Relaxed surfaces of RuW6C7 (P-6m2)

Miller indices refer to the conventional cell with roughly a = 2.9 Å, c = 19.7 Å. A slab's termination, or an adsorbate's site, needn't be the most stable one. Unless it was free, the lattice is the bulk crystal's, which may come from another functional.

A (10-10) slab (35 C, 5 Ru and 30 W atoms), relaxed in r2SCAN with the first 28 atoms held:
70
Lattice="2.9131 0 0 0 19.6834 0 0 0 25.6722" pbc="T T F"
C 0 1.376 10.734
C 0 4.163 10.734
C 0 6.999 10.734
C 0 9.842 10.734
C 0 12.685 10.734
C 0 15.52 10.734
C 0 18.307 10.734
Ru 0 0 12.416
W 0 2.749 12.416
W 0 5.589 12.416
W 0 8.425 12.416
W 0 11.259 12.416
W 0 14.094 12.416
W 0 16.934 12.416
C 1.457 1.376 13.257
C 1.457 4.163 13.257
C 1.457 6.999 13.257
C 1.457 9.842 13.257
C 1.457 12.685 13.257
C 1.457 15.52 13.257
C 1.457 18.307 13.257
Ru 1.457 0 14.938
W 1.457 2.749 14.938
W 1.457 5.589 14.938
W 1.457 8.425 14.938
W 1.457 11.259 14.938
W 1.457 14.094 14.938
W 1.457 16.934 14.938
W 0 5.604 7.426
W 0 8.447 7.433
W 0 11.236 7.433
W 0 14.079 7.426
W 0 2.802 7.459
W 0 16.882 7.459
Ru 0 0 7.656
C 1.457 1.437 8.004
C 1.457 18.246 8.004
C 1.457 4.219 8.219
C 1.457 7.014 8.203
C 1.457 9.842 8.221
C 1.457 12.669 8.203
C 1.457 15.464 8.219
W 1.457 2.777 9.868
W 1.457 5.605 9.896
W 1.457 8.428 9.897
W 1.457 11.255 9.897
W 1.457 14.078 9.896
W 1.457 16.906 9.868
Ru 1.457 0 10.003
C 0 1.379 15.77
C 0 4.155 15.766
C 0 6.995 15.769
C 0 9.842 15.766
C 0 12.689 15.769
C 0 15.528 15.766
C 0 18.305 15.77
Ru 0 0 17.467
W 0 2.744 17.51
W 0 5.592 17.479
W 0 8.426 17.482
W 0 11.257 17.482
W 0 14.092 17.479
W 0 16.939 17.51
C 1.457 4.137 18.093
C 1.457 6.992 18.093
C 1.457 9.842 18.094
C 1.457 12.692 18.093
C 1.457 15.547 18.093
C 1.457 1.296 18.158
C 1.457 18.388 18.158

A (11-21) slab (56 C, 8 Ru and 48 W atoms), relaxed in r2SCAN with the first 42 atoms held:
112
Lattice="5.0456 0 0 2.5228 19.7372 0 0 0 26.2591" pbc="T T F"
C 1.682 9.6 11.001
W 5.046 11.013 11.106
C 1.682 12.435 11.211
W 5.046 13.841 11.315
C 6.728 15.263 11.421
W 5.046 16.673 11.525
C 6.728 18.042 11.626
Ru 5.046 19.415 11.728
C 4.205 1.05 11.829
W 2.523 2.419 11.931
C 4.205 3.829 12.035
W 2.523 5.251 12.14
C 4.205 6.657 12.244
W 2.523 8.079 12.349
C 4.205 9.492 12.454
W 2.523 10.906 12.559
C 4.205 12.327 12.664
W 2.523 13.733 12.768
C 4.205 15.155 12.873
W 2.523 16.566 12.977
C 4.205 17.935 13.079
Ru 2.523 19.307 13.18
C 1.682 0.942 13.282
W 5.046 2.311 13.383
C 1.682 3.722 13.488
W 5.046 5.144 13.593
C 1.682 6.55 13.697
W 5.046 7.972 13.802
C 1.682 9.385 13.907
W 5.046 10.798 14.011
C 1.682 12.22 14.116
W 5.046 13.626 14.22
C 6.728 15.048 14.326
W 5.046 16.458 14.43
C 6.728 17.827 14.531
Ru 5.046 19.2 14.633
C 4.205 0.835 14.734
W 2.523 2.204 14.836
C 4.205 3.614 14.94
W 2.523 5.036 15.045
C 4.205 6.442 15.149
W 2.523 7.864 15.255
C 1.583 1.198 7.64
Ru 0.09 0.008 7.698
W 5.202 2.746 7.669
C 1.573 4.138 7.847
W 5.151 5.564 7.891
C 1.562 6.973 8.047
W 5.144 8.394 8.097
C 1.559 9.802 8.246
W 5.14 11.217 8.304
C 6.599 12.629 8.458
W 5.136 14.046 8.512
C 6.598 15.452 8.676
W 5.153 16.85 8.698
C 6.683 18.309 8.73
C 4.181 1.253 8.899
Ru 5.079 19.626 8.925
W 2.536 2.644 9
C 4.197 4.039 9.103
W 2.527 5.473 9.228
C 4.194 6.87 9.331
W 2.528 8.294 9.435
C 4.19 9.705 9.542
W 2.525 11.12 9.64
C 4.189 12.539 9.751
W 2.518 13.942 9.85
C 4.191 15.384 9.954
W 2.523 16.763 10.051
C 4.176 18.144 10.149
C 1.667 1.151 10.397
Ru 2.498 19.497 10.358
W 5.049 2.537 10.472
C 1.691 3.934 10.588
W 5.047 5.357 10.694
C 1.684 6.765 10.8
W 5.047 8.185 10.903
C 4.206 9.28 15.354
W 2.522 10.697 15.459
C 4.206 12.115 15.563
W 2.52 13.527 15.669
C 4.221 14.94 15.768
W 2.527 16.354 15.88
C 4.209 17.714 15.958
Ru 2.516 19.114 16.084
C 1.645 0.723 16.242
W 5.042 2.107 16.322
C 1.664 3.496 16.406
W 5.043 4.934 16.51
C 1.664 6.338 16.61
W 5.046 7.762 16.721
C 1.668 9.178 16.818
W 5.046 10.593 16.926
C 1.663 12.022 17.034
W 5.045 13.42 17.126
C 6.716 14.845 17.245
W 5.078 16.233 17.323
C 6.738 17.558 17.407
Ru 5.087 18.942 17.418
C 4.079 0.563 17.534
W 2.638 1.984 17.665
C 4.067 3.422 17.684
W 2.619 4.834 17.842
C 4.075 6.251 17.902
W 2.618 7.665 18.058
C 4.075 9.083 18.112
W 2.616 10.504 18.262
C 4.07 11.925 18.319
W 2.62 13.346 18.471
C 4.063 14.777 18.503
W 2.785 16.358 18.695
C 4.134 17.762 18.673

A (10-19) slab (49 C, 7 Ru and 42 W atoms), relaxed in r2SCAN with the first 41 atoms held:
98
Lattice="2.9131 0 0 1.4566 30.0495 0 0 0 27.5976" pbc="T T F"
W 1.457 14.951 11.471
C 1.457 3.949 11.618
W 1.457 1.755 11.655
C 2.913 20.888 11.9
W 2.913 18.718 11.965
W 2.913 5.518 12.145
C 2.913 7.717 12.114
C 1.457 24.597 12.328
Ru 1.457 22.424 12.389
W 1.457 9.281 12.634
C 1.457 11.486 12.61
W 2.913 26.131 12.814
C 2.913 28.329 12.781
W 2.913 13.045 13.124
C 2.913 15.25 13.1
C 2.913 2.043 13.271
W 1.457 29.898 13.307
W 1.457 16.811 13.617
C 1.457 18.981 13.553
W 1.457 3.612 13.797
C 1.457 5.811 13.767
Ru 2.913 20.518 14.042
C 2.913 22.691 13.98
W 2.913 7.375 14.286
C 2.913 9.58 14.262
C 1.457 26.422 14.433
W 1.457 24.225 14.466
W 1.457 11.138 14.776
C 1.457 13.343 14.752
C 1.457 0.137 14.924
W 2.913 27.992 14.96
C 2.913 17.075 15.205
W 2.913 14.905 15.27
W 2.913 1.706 15.45
C 2.913 3.905 15.419
C 1.457 20.784 15.633
Ru 1.457 18.612 15.694
W 1.457 5.469 15.939
C 1.457 7.673 15.915
W 2.913 22.319 16.119
C 2.913 24.516 16.086
C 1.457 0.428 7.382
Ru 2.913 28.482 7.458
W 2.913 1.835 7.911
C 2.913 4.137 7.907
W 1.457 5.542 8.373
C 1.457 7.867 8.388
C 1.457 28.253 8.828
W 2.913 9.281 8.857
C 2.913 11.63 8.879
Ru 1.457 26.229 9.199
W 1.457 13.045 9.352
C 1.457 15.399 9.376
C 1.457 2.107 9.504
W 2.913 30.004 9.519
W 2.913 16.798 9.846
C 2.913 19.094 9.859
W 2.913 3.691 10.006
C 2.913 5.855 9.985
W 1.457 20.536 10.333
C 1.457 22.761 10.291
W 1.457 7.436 10.483
C 1.457 9.609 10.468
C 2.913 26.321 10.588
Ru 2.913 24.176 10.802
W 2.913 11.193 10.969
C 2.913 13.373 10.964
C 2.913 0.188 11.124
W 1.457 28.04 11.14
C 1.457 17.134 11.462
C 2.913 11.404 16.418
W 2.913 9.228 16.454
W 1.457 26.09 16.603
C 1.457 28.272 16.595
C 1.457 15.276 16.868
W 1.457 13.046 17.002
C 1.457 1.976 17.085
W 2.913 29.847 17.098
Ru 2.913 16.804 17.168
C 2.913 18.931 17.3
W 2.913 3.542 17.579
C 2.913 5.714 17.574
W 1.457 20.426 17.688
C 1.457 22.613 17.742
W 1.457 7.273 18.06
C 1.457 9.452 18.089
W 2.913 24.183 18.164
C 2.913 26.371 18.223
C 2.913 13.014 18.395
C 2.913 0.074 18.723
W 2.913 11.016 18.692
W 1.457 27.936 18.659
W 1.457 1.639 19.15
C 1.457 3.805 19.212
W 2.913 5.355 19.638
C 2.913 7.487 19.677
W 1.457 8.938 20.231
C 1.457 10.859 20.184

A (11-24) slab (56 C, 8 Ru and 48 W atoms), relaxed in r2SCAN:
112
Lattice="5.0456 0 0 0 20.5275 0 0 0 27.74" pbc="T T F"
C 1.563 3.667 7.652
W 0.236 5.05 7.905
C 4.052 0.569 8.339
C 1.55 6.521 8.373
W 2.647 2.106 8.542
W 0.098 7.93 8.685
C 4.171 3.53 8.973
C 1.549 9.293 9.101
Ru 4.945 19.689 9.194
W 2.554 4.847 9.269
C 4.022 17.945 9.347
W 0.094 10.679 9.421
C 1.698 0.453 9.51
C 4.203 6.206 9.595
W 2.645 16.581 9.666
W 0.051 1.776 9.878
C 1.52 12.063 9.853
W 2.533 7.591 9.971
W 0.054 13.448 10.173
C 1.716 3.105 10.282
C 4.193 8.955 10.337
C 1.554 14.886 10.527
Ru 2.571 19.263 10.495
W 0.015 4.481 10.664
W 2.519 10.344 10.704
W 4.985 16.245 10.884
C 4.243 20.495 10.897
C 1.71 5.841 11.037
C 4.183 11.739 11.087
C 1.633 17.511 11.13
W 2.536 1.38 11.275
W 0.01 7.206 11.396
W 2.512 13.093 11.446
C 4.235 2.728 11.668
C 1.695 8.576 11.761
C 4.184 14.483 11.882
Ru 0.065 18.88 11.906
W 2.541 4.095 12.065
W 0.006 9.945 12.128
C 1.71 20.142 12.24
W 2.497 15.82 12.301
C 4.219 5.457 12.438
C 1.69 11.325 12.501
W 0.019 0.989 12.656
C 4.21 17.158 12.716
W 2.54 6.822 12.797
W 5.045 12.69 12.885
C 1.693 2.331 13.064
C 4.218 8.184 13.171
Ru 2.554 18.469 13.199
C 1.681 14.055 13.276
W 0.012 3.697 13.466
W 2.539 9.553 13.526
W 5.041 15.411 13.683
C 4.208 19.767 13.656
C 1.693 5.059 13.834
C 4.216 10.921 13.906
W 2.518 0.569 14.056
C 1.685 16.74 14.083
W 0.016 6.427 14.214
W 2.534 12.283 14.274
C 4.204 1.925 14.464
Ru 0.031 18.039 14.541
C 1.695 7.796 14.569
C 4.216 13.649 14.676
W 2.522 3.29 14.855
W 0.017 9.158 14.943
C 1.687 19.349 15.024
W 2.542 14.991 15.084
C 4.213 4.655 15.239
C 1.697 10.524 15.302
W 5.019 0.16 15.439
C 4.232 16.366 15.5
W 2.529 6.035 15.612
W 0.019 11.885 15.675
Ru 2.587 17.627 15.834
C 1.662 1.497 15.858
C 4.218 7.404 15.979
C 1.712 13.252 16.072
W 5.035 2.887 16.294
W 2.532 8.774 16.344
W 0.013 14.6 16.465
C 4.156 18.996 16.61
C 1.66 4.242 16.653
C 4.233 10.139 16.703
C 1.721 16.012 16.842
W 2.462 20.263 16.856
W 5.041 5.636 17.036
W 2.538 11.499 17.076
C 4.077 1.094 17.213
Ru 0.048 17.245 17.245
C 1.67 7.025 17.403
C 4.239 12.875 17.458
W 2.576 2.532 17.566
W 0.01 8.389 17.769
C 4.043 3.917 17.887
W 2.574 14.204 17.862
C 1.681 9.775 18.145
W 0.122 19.926 18.074
C 4.221 15.527 18.23
W 2.617 5.301 18.319
C 1.5 18.562 18.393
W 0.031 11.133 18.471
Ru 2.422 16.819 18.546
C 4.072 6.687 18.639
C 1.649 12.45 18.767
W 2.62 8.05 19.055
W 0.124 13.875 19.198
C 4.073 9.459 19.367
C 1.529 15.411 19.401
W 2.759 10.93 19.835
C 4.086 12.313 20.088

A (11-23) slab (56 C, 8 Ru and 48 W atoms), relaxed in r2SCAN with the first 47 atoms held:
112
Lattice="5.0456 0 0 2.5228 20.1626 0 0 0 27.7589" pbc="T T F"
W 2.523 13.444 11.548
C 4.205 0.396 11.636
W 5.046 7.593 11.741
W 2.523 1.737 11.933
C 4.205 14.836 11.857
C 1.682 8.976 12.049
C 4.205 3.117 12.24
W 2.523 16.216 12.164
W 5.046 10.36 12.356
W 2.523 4.509 12.549
C 4.205 17.556 12.461
C 1.682 11.752 12.665
Ru 2.523 18.9 12.759
C 4.205 5.885 12.854
W 5.046 13.128 12.97
C 1.682 0.081 13.058
W 2.523 7.277 13.163
C 6.728 14.52 13.279
W 5.046 1.421 13.355
C 4.205 8.661 13.47
W 5.046 15.901 13.586
C 1.682 2.802 13.662
W 2.523 10.044 13.778
C 6.728 17.241 13.883
W 5.046 4.194 13.971
C 4.205 11.436 14.087
Ru 5.046 18.584 14.181
C 1.682 5.57 14.276
W 2.523 12.812 14.392
C 6.728 19.928 14.48
W 5.046 6.962 14.585
C 4.205 14.204 14.701
W 2.523 1.105 14.777
C 1.682 8.345 14.892
W 2.523 15.585 15.008
C 4.205 2.486 15.084
W 5.046 9.729 15.2
C 4.205 16.925 15.305
W 2.523 3.878 15.393
C 1.682 11.12 15.509
Ru 2.523 18.269 15.603
C 4.205 5.254 15.698
W 5.046 12.497 15.814
C 4.205 19.612 15.902
W 2.523 6.646 16.007
C 6.728 13.889 16.123
W 5.046 0.79 16.199
C 1.559 1.046 7.617
W 5.252 2.447 7.775
C 1.537 3.967 8.135
W 5.152 5.389 8.39
C 1.551 6.784 8.739
Ru 4.975 19.883 8.687
C 4.197 0.965 8.857
W 5.138 8.179 8.997
W 2.554 2.38 9.111
C 4.189 3.725 9.383
C 1.545 9.565 9.354
W 2.662 16.75 9.488
C 4.155 18.188 9.476
W 5.137 10.968 9.612
W 2.523 5.132 9.7
C 4.187 6.502 9.997
C 6.588 12.342 9.977
Ru 2.551 19.513 10.012
W 5.121 13.721 10.207
C 1.677 0.622 10.275
W 2.523 7.904 10.306
W 5.038 2.047 10.52
C 6.677 15.174 10.458
C 4.189 9.288 10.615
W 5.022 16.518 10.727
C 1.695 3.427 10.827
W 2.517 10.678 10.914
C 6.733 17.815 10.899
W 5.044 4.817 11.131
C 4.187 12.085 11.233
C 1.684 6.196 11.436
Ru 5.046 19.191 11.397
C 4.204 8.038 16.311
W 5.034 15.258 16.425
C 1.664 2.15 16.512
W 2.518 9.425 16.62
C 6.728 16.634 16.706
W 5.04 3.565 16.831
C 4.216 10.805 16.914
Ru 5.074 17.958 16.921
C 1.664 4.945 17.134
W 2.518 12.193 17.219
W 5.042 6.339 17.446
C 6.68 19.188 17.366
W 2.637 0.51 17.545
C 4.219 13.588 17.527
C 4.074 1.899 17.76
C 1.661 7.736 17.758
W 2.547 14.943 17.859
W 2.613 3.272 18.132
W 5.044 9.121 18.06
C 4.203 16.293 18.115
Ru 2.45 17.565 18.317
C 4.066 4.672 18.391
C 1.663 10.522 18.372
W 5.058 11.906 18.627
W 2.616 6.062 18.751
C 6.668 13.235 18.851
C 4.067 7.461 19.01
W 5.143 14.708 19.209
C 6.589 16.192 19.305
W 2.608 8.845 19.36
C 4.052 10.271 19.605
W 2.749 11.774 19.997
C 4.07 13.172 20.179

A (11-26) slab (56 C, 8 Ru and 48 W atoms), relaxed in r2SCAN:
112
Lattice="5.0456 0 0 0 21.5363 0 0 0 26.3659" pbc="T T F"
C 1.552 6.046 7.564
C 4.037 2.883 7.812
W 0.209 7.388 7.987
C 1.526 21.28 8.061
W 2.642 4.372 8.23
W 0.108 1.286 8.435
C 1.523 8.809 8.629
Ru 2.418 19.777 8.719
C 4.153 5.738 8.839
W 0.126 16.6 8.823
C 1.539 17.982 8.758
W 2.568 13.415 9.003
C 1.651 2.625 9.072
W 0.086 10.165 9.105
C 4.218 21.013 9.19
W 2.531 7.011 9.292
C 4.113 14.761 9.428
W 0.015 3.861 9.52
C 1.612 11.626 9.585
W 2.576 0.733 9.745
C 4.197 8.362 9.786
W 2.476 16.088 9.974
Ru 0.031 19.156 9.964
C 1.704 5.162 10.093
W 5 12.876 10.155
C 4.244 2.004 10.321
W 2.524 9.668 10.325
C 4.171 17.313 10.41
C 1.71 20.345 10.516
W 0.007 6.468 10.633
C 1.681 14.183 10.707
W 2.536 3.311 10.887
C 4.195 10.992 10.903
W 0.015 0.146 11.07
C 1.711 7.794 11.171
W 5.024 15.474 11.317
Ru 2.574 18.58 11.306
C 4.228 4.608 11.431
W 2.504 12.272 11.495
C 1.709 1.431 11.639
W 0.007 9.094 11.7
C 4.226 19.791 11.801
C 1.694 16.742 11.896
W 2.541 5.907 11.979
C 4.21 13.588 12.069
W 0.013 2.736 12.215
C 1.687 10.396 12.258
W 2.54 21.106 12.392
C 4.222 7.216 12.514
Ru 0.031 17.996 12.541
W 2.525 14.885 12.646
C 1.697 4.035 12.775
W 0.004 11.695 12.82
C 4.215 0.849 12.976
W 2.539 8.519 13.044
C 4.212 16.152 13.207
C 1.689 19.237 13.159
W 0.016 5.333 13.322
C 1.692 13.004 13.39
W 2.527 2.157 13.545
C 4.219 9.817 13.591
W 0.002 20.504 13.719
Ru 2.554 17.393 13.825
C 1.699 6.637 13.852
W 0.018 14.283 13.974
C 4.209 3.456 14.108
W 2.536 11.117 14.151
C 1.687 0.264 14.297
W 0.018 7.946 14.387
C 4.217 18.646 14.47
C 1.703 15.597 14.565
W 2.529 4.758 14.666
C 4.232 12.421 14.727
W 5.027 1.581 14.871
C 1.705 9.244 14.935
W 2.501 19.915 15.049
Ru 0.051 16.808 15.06
C 4.234 6.058 15.195
W 2.538 13.707 15.296
C 1.672 2.86 15.463
W 0.013 10.541 15.479
W 2.53 7.384 15.733
C 4.204 21.205 15.659
C 4.233 15.044 15.85
W 0.002 4.185 16.041
C 1.721 11.848 16.045
C 1.648 18.075 15.956
W 2.477 0.977 16.211
C 4.227 8.691 16.273
Ru 2.554 16.233 16.402
W 4.998 19.301 16.392
C 1.674 5.49 16.58
W 0.054 13.12 16.621
C 4.135 2.227 16.781
W 2.538 9.992 16.846
C 1.59 20.628 16.938
W 0.008 6.842 17.074
C 1.695 14.376 17.176
W 2.609 3.688 17.26
C 4.174 11.228 17.294
W 0.045 0.438 17.363
C 1.63 8.114 17.527
W 2.649 18.789 17.543
Ru 4.941 15.611 17.646
C 4.062 17.407 17.607
C 4.046 5.043 17.737
W 2.63 12.566 17.931
W 0.12 9.48 18.136
C 4.048 14.108 18.305
W 2.731 6.464 18.379
C 1.514 10.97 18.554
C 4.074 7.806 18.802

A (11-20) slab (56 C, 8 Ru and 48 W atoms), relaxed in r2SCAN:
112
Lattice="5.0456 0 0 0 19.6834 0 0 0 24.9359" pbc="T T F"
C 1.585 1.355 7.499
W 0.122 2.752 7.457
C 1.551 4.18 7.535
W 0.104 5.592 7.481
C 1.562 7.01 7.524
W 0.1 8.429 7.477
C 1.562 9.842 7.524
W 0.1 11.255 7.477
C 1.562 12.673 7.524
W 0.104 14.091 7.481
C 1.551 15.504 7.535
W 0.122 16.931 7.457
C 1.585 18.329 7.499
Ru 0.117 0 7.648
Ru 2.542 0 8.838
C 4.176 1.395 8.817
W 2.533 2.765 8.804
C 4.194 4.168 8.812
W 2.526 5.599 8.815
C 4.197 7.003 8.824
W 2.531 8.427 8.818
C 4.195 9.842 8.825
W 2.531 11.256 8.818
C 4.197 12.68 8.824
W 2.526 14.085 8.815
C 4.194 15.516 8.812
W 2.533 16.918 8.804
C 4.176 18.289 8.817
Ru 5.014 0 10.342
C 1.674 1.368 10.291
W 0.001 2.764 10.28
C 1.69 4.168 10.286
W 0.003 5.594 10.29
C 1.689 7.004 10.29
W 0.006 8.427 10.292
C 1.691 9.842 10.289
W 0.006 11.257 10.292
C 1.689 12.679 10.29
W 0.003 14.089 10.29
C 1.69 15.515 10.286
W 0.001 16.919 10.28
C 1.674 18.316 10.291
Ru 2.502 0 11.749
C 4.21 1.386 11.749
W 2.533 2.761 11.729
C 4.211 4.17 11.744
W 2.531 5.596 11.736
C 4.209 7.005 11.746
W 2.533 8.427 11.736
C 4.211 9.842 11.747
W 2.533 11.257 11.736
C 4.209 12.678 11.746
W 2.531 14.088 11.736
C 4.211 15.513 11.744
W 2.533 16.922 11.729
C 4.21 18.297 11.749
Ru 5.025 0 13.187
C 1.687 1.386 13.187
W 0.01 2.761 13.207
C 1.688 4.17 13.192
W 0.008 5.596 13.2
C 1.686 7.005 13.189
W 0.01 8.427 13.2
C 1.689 9.842 13.188
W 0.01 11.257 13.2
C 1.686 12.678 13.189
W 0.008 14.088 13.2
C 1.688 15.513 13.192
W 0.01 16.922 13.207
C 1.687 18.297 13.187
Ru 2.491 0 14.593
C 4.197 1.368 14.644
C 4.213 4.168 14.65
W 2.526 5.594 14.646
C 4.211 7.004 14.646
W 2.529 8.427 14.644
C 4.214 9.842 14.647
W 2.529 11.257 14.644
C 4.211 12.679 14.646
W 2.526 14.089 14.646
C 4.213 15.515 14.65
C 4.197 18.316 14.644
W 2.524 2.764 14.656
W 2.524 16.919 14.656
Ru 0.019 0 16.097
C 1.653 1.395 16.119
W 0.01 2.765 16.132
C 1.672 4.168 16.124
W 0.003 5.599 16.121
C 1.674 7.003 16.112
W 0.008 8.427 16.118
C 1.672 9.842 16.111
W 0.008 11.256 16.118
C 1.674 12.68 16.112
W 0.003 14.085 16.121
C 1.672 15.516 16.124
W 0.01 16.918 16.132
C 1.653 18.289 16.119
Ru 2.639 0 17.288
C 4.108 1.355 17.437
C 4.074 4.18 17.401
C 4.085 7.01 17.411
C 4.085 9.842 17.412
C 4.085 12.673 17.411
C 4.074 15.504 17.401
C 4.108 18.329 17.437
W 2.645 2.752 17.479
W 2.627 5.592 17.455
W 2.623 8.429 17.458
W 2.623 11.255 17.458
W 2.627 14.091 17.455
W 2.645 16.931 17.479
